Relaxed structures: Pb(111) on Al-ended Ti3AlC2(0001) (312 MAX structure)

The metal film is strained to fit the substrate, and the learned potential PET-MAD placed it. DFT then relaxed the substrate's upper half and the film's two nearest planes, with the rest of the film rigid.

The interface (18 Al, 36 C, 28 Pb and 54 Ti atoms), relaxed in r2SCAN+rVV10:
136
Lattice="-4.5959 7.9603 0 -9.1918 0 0 0 0 38.8478" pbc="T T F"
Ti -9.192 1.769 5.5
Ti -6.128 1.769 5.5
Ti -3.064 1.769 5.5
Ti -10.724 4.422 5.5
Ti -7.66 4.422 5.5
Ti -4.596 4.422 5.5
Ti -12.256 7.076 5.5
Ti -9.192 7.076 5.5
Ti -6.128 7.076 5.5
C -7.659 0.884 6.523
C -4.596 0.884 6.523
C -1.532 0.884 6.523
C -9.191 3.538 6.523
C -6.128 3.538 6.523
C -3.064 3.538 6.523
C -10.723 6.191 6.523
C -7.659 6.191 6.523
C -4.596 6.191 6.523
Ti -6.128 0 7.852
Ti -3.064 0 7.852
Ti 0 0 7.852
Ti -7.66 2.653 7.852
Ti -4.596 2.653 7.852
Ti -1.532 2.653 7.852
Ti -9.192 5.307 7.852
Ti -6.128 5.307 7.852
Ti -3.064 5.307 7.852
C -9.192 1.769 9.13
C -6.128 1.769 9.13
C -3.064 1.769 9.13
C -10.724 4.422 9.13
C -7.66 4.422 9.13
C -4.596 4.422 9.13
C -12.256 7.075 9.13
C -9.192 7.075 9.13
C -6.128 7.075 9.13
Ti -7.66 0.884 10.205
Ti -4.596 0.884 10.205
Ti -1.532 0.884 10.205
Ti -9.192 3.538 10.205
Ti -6.128 3.538 10.205
Ti -3.064 3.538 10.205
Ti -10.724 6.191 10.205
Ti -7.66 6.191 10.205
Ti -4.596 6.191 10.205
Al -6.128 0 12.492
Al -3.064 0 12.492
Al 0 0 12.492
Al -7.66 2.653 12.492
Al -4.596 2.653 12.492
Al -1.532 2.653 12.492
Al -9.192 5.307 12.492
Al -6.128 5.307 12.492
Al -3.064 5.307 12.492
Ti -7.663 0.885 14.78
Ti -4.598 0.885 14.78
Ti -1.535 0.885 14.781
Ti -9.194 3.539 14.781
Ti -6.131 3.539 14.781
Ti -3.067 3.539 14.781
Ti -10.727 6.192 14.78
Ti -7.662 6.192 14.781
Ti -4.599 6.192 14.781
C -9.195 1.77 15.855
C -6.131 1.771 15.855
C -3.067 1.77 15.855
C -10.727 4.424 15.855
C -7.662 4.424 15.856
C -4.599 4.424 15.856
C -12.259 7.077 15.855
C -9.194 7.077 15.855
C -6.131 7.076 15.856
Ti -6.131 0.001 17.145
Ti -3.067 0 17.147
Ti -0.004 0 17.147
Ti -7.663 2.655 17.147
Ti -4.599 2.655 17.148
Ti -1.535 2.654 17.144
Ti -9.194 5.308 17.147
Ti -3.068 5.307 17.147
Ti -6.131 5.308 17.154
C -7.665 0.886 18.425
C -4.598 0.886 18.425
C -1.536 0.881 18.431
C -9.191 3.541 18.43
C -6.13 3.544 18.44
C -3.071 3.542 18.431
C -10.727 6.191 18.425
C -7.66 6.189 18.44
C -4.604 6.191 18.44
Ti -9.197 1.769 19.509
Ti -6.132 1.769 19.51
Ti -3.068 1.772 19.51
Ti -10.725 4.422 19.51
Ti -7.667 4.418 19.525
Ti -4.593 4.423 19.526
Ti -12.258 7.076 19.51
Ti -9.195 7.078 19.511
Ti -6.134 7.082 19.526
Al -9.107 0.031 21.73
Al -3.171 0.074 21.738
Al -7.677 2.534 21.736
Al -4.619 2.566 21.731
Al -1.535 2.654 21.715
Al -12.145 5.358 21.737
Al -9.265 5.365 21.731
Al -6.136 0.003 21.751
Al -6.134 5.307 21.796
Pb -7.809 4.305 24.197
Pb -4.431 4.367 24.198
Pb -6.179 7.262 24.193
Pb -7.871 0.93 24.341
Pb -4.482 1.036 24.338
Pb -10.672 6.007 24.335
Pb -1.546 2.657 24.674
Pb -6.218 0.026 27.443
Pb -2.902 1.163 27.418
Pb -8.85 2.321 27.428
Pb -11.472 4.554 27.418
Pb -5.57 3.431 27.464
Pb -8.18 5.736 27.457
Pb -4.883 6.84 27.458
Pb -0.96 0.784 30.252
Pb -6.869 1.921 30.252
Pb -3.586 3.059 30.252
Pb -9.495 4.196 30.252
Pb -6.212 5.333 30.252
Pb -12.121 6.47 30.252
Pb -8.838 7.607 30.252
Pb -8.182 0.405 33.113
Pb -4.899 1.542 33.113
Pb -1.616 2.68 33.113
Pb -7.525 3.817 33.113
Pb -4.243 4.954 33.113
Pb -10.152 6.091 33.113
Pb -6.869 7.228 33.113

The substrate's slab alone (18 Al, 36 C and 54 Ti atoms), relaxed in r2SCAN+rVV10:
108
Lattice="-4.5959 7.9603 0 -9.1918 0 0 0 0 38.8478" pbc="T T F"
Ti -9.192 1.769 5.5
Ti -6.128 1.769 5.5
Ti -3.064 1.769 5.5
Ti -10.724 4.422 5.5
Ti -7.66 4.422 5.5
Ti -4.596 4.422 5.5
Ti -12.256 7.076 5.5
Ti -9.192 7.076 5.5
Ti -6.128 7.076 5.5
C -7.659 0.884 6.523
C -4.596 0.884 6.523
C -1.532 0.884 6.523
C -9.191 3.538 6.523
C -6.128 3.538 6.523
C -3.064 3.538 6.523
C -10.723 6.191 6.523
C -7.659 6.191 6.523
C -4.596 6.191 6.523
Ti -6.128 0 7.852
Ti -3.064 0 7.852
Ti 0 0 7.852
Ti -7.66 2.653 7.852
Ti -4.596 2.653 7.852
Ti -1.532 2.653 7.852
Ti -9.192 5.307 7.852
Ti -6.128 5.307 7.852
Ti -3.064 5.307 7.852
C -9.192 1.769 9.13
C -6.128 1.769 9.13
C -3.064 1.769 9.13
C -10.724 4.422 9.13
C -7.66 4.422 9.13
C -4.596 4.422 9.13
C -12.256 7.075 9.13
C -9.192 7.075 9.13
C -6.128 7.075 9.13
Ti -7.66 0.884 10.205
Ti -4.596 0.884 10.205
Ti -1.532 0.884 10.205
Ti -9.192 3.538 10.205
Ti -6.128 3.538 10.205
Ti -3.064 3.538 10.205
Ti -10.724 6.191 10.205
Ti -7.66 6.191 10.205
Ti -4.596 6.191 10.205
Al -6.128 0 12.492
Al -3.064 0 12.492
Al 0 0 12.492
Al -7.66 2.653 12.492
Al -4.596 2.653 12.492
Al -1.532 2.653 12.492
Al -9.192 5.307 12.492
Al -6.128 5.307 12.492
Al -3.064 5.307 12.492
Ti -7.66 0.884 14.775
Ti -4.596 0.884 14.775
Ti -1.532 0.884 14.775
Ti -9.192 3.538 14.775
Ti -6.128 3.538 14.775
Ti -3.064 3.538 14.775
Ti -10.724 6.191 14.775
Ti -7.66 6.191 14.775
Ti -4.596 6.191 14.775
C -9.192 1.769 15.848
C -6.128 1.769 15.848
C -3.064 1.769 15.848
C -10.724 4.422 15.848
C -7.66 4.422 15.848
C -4.596 4.422 15.848
C -12.256 7.076 15.848
C -9.192 7.076 15.848
C -6.128 7.076 15.848
Ti -6.128 0 17.145
Ti -3.064 0 17.145
Ti 0 0 17.145
Ti -7.66 2.653 17.145
Ti -4.596 2.653 17.145
Ti -1.532 2.653 17.145
Ti -9.192 5.307 17.145
Ti -6.128 5.307 17.145
Ti -3.064 5.307 17.145
C -7.66 0.884 18.424
C -4.596 0.884 18.424
C -1.532 0.884 18.424
C -9.192 3.538 18.424
C -6.128 3.538 18.424
C -3.064 3.538 18.424
C -10.724 6.191 18.424
C -7.66 6.191 18.424
C -4.596 6.191 18.424
Ti -9.192 1.769 19.513
Ti -6.128 1.769 19.513
Ti -3.064 1.769 19.513
Ti -10.724 4.422 19.513
Ti -7.66 4.422 19.513
Ti -4.596 4.422 19.513
Ti -12.256 7.076 19.513
Ti -9.192 7.076 19.513
Ti -6.128 7.076 19.513
Al -6.128 0 21.748
Al -3.064 0 21.748
Al 0 0 21.748
Al -7.66 2.654 21.748
Al -4.596 2.654 21.748
Al -1.532 2.654 21.748
Al -9.192 5.307 21.748
Al -6.128 5.307 21.748
Al -3.064 5.307 21.748

The strained film alone (28 Pb atoms), relaxed in r2SCAN+rVV10:
28
Lattice="-4.5959 7.9603 0 -9.1918 0 0 0 0 38.8478" pbc="T T F"
Pb -8.188 0.409 24.045
Pb -4.906 1.546 24.045
Pb -1.623 2.683 24.045
Pb -7.532 3.82 24.045
Pb -4.249 4.958 24.045
Pb -10.158 6.095 24.045
Pb -6.875 7.232 24.045
Pb -6.218 0.028 26.797
Pb -2.936 1.165 26.797
Pb -8.845 2.302 26.797
Pb -5.562 3.44 26.797
Pb -11.471 4.577 26.797
Pb -8.188 5.714 26.797
Pb -4.905 6.851 26.797
Pb -0.966 0.788 29.767
Pb -6.875 1.925 29.767
Pb -3.592 3.062 29.767
Pb -9.501 4.2 29.767
Pb -6.219 5.337 29.767
Pb -12.127 6.474 29.767
Pb -8.845 7.611 29.767
Pb -8.188 0.409 32.627
Pb -4.905 1.546 32.627
Pb -1.623 2.683 32.627
Pb -7.532 3.82 32.627
Pb -4.249 4.958 32.627
Pb -10.158 6.095 32.627
Pb -6.875 7.232 32.627
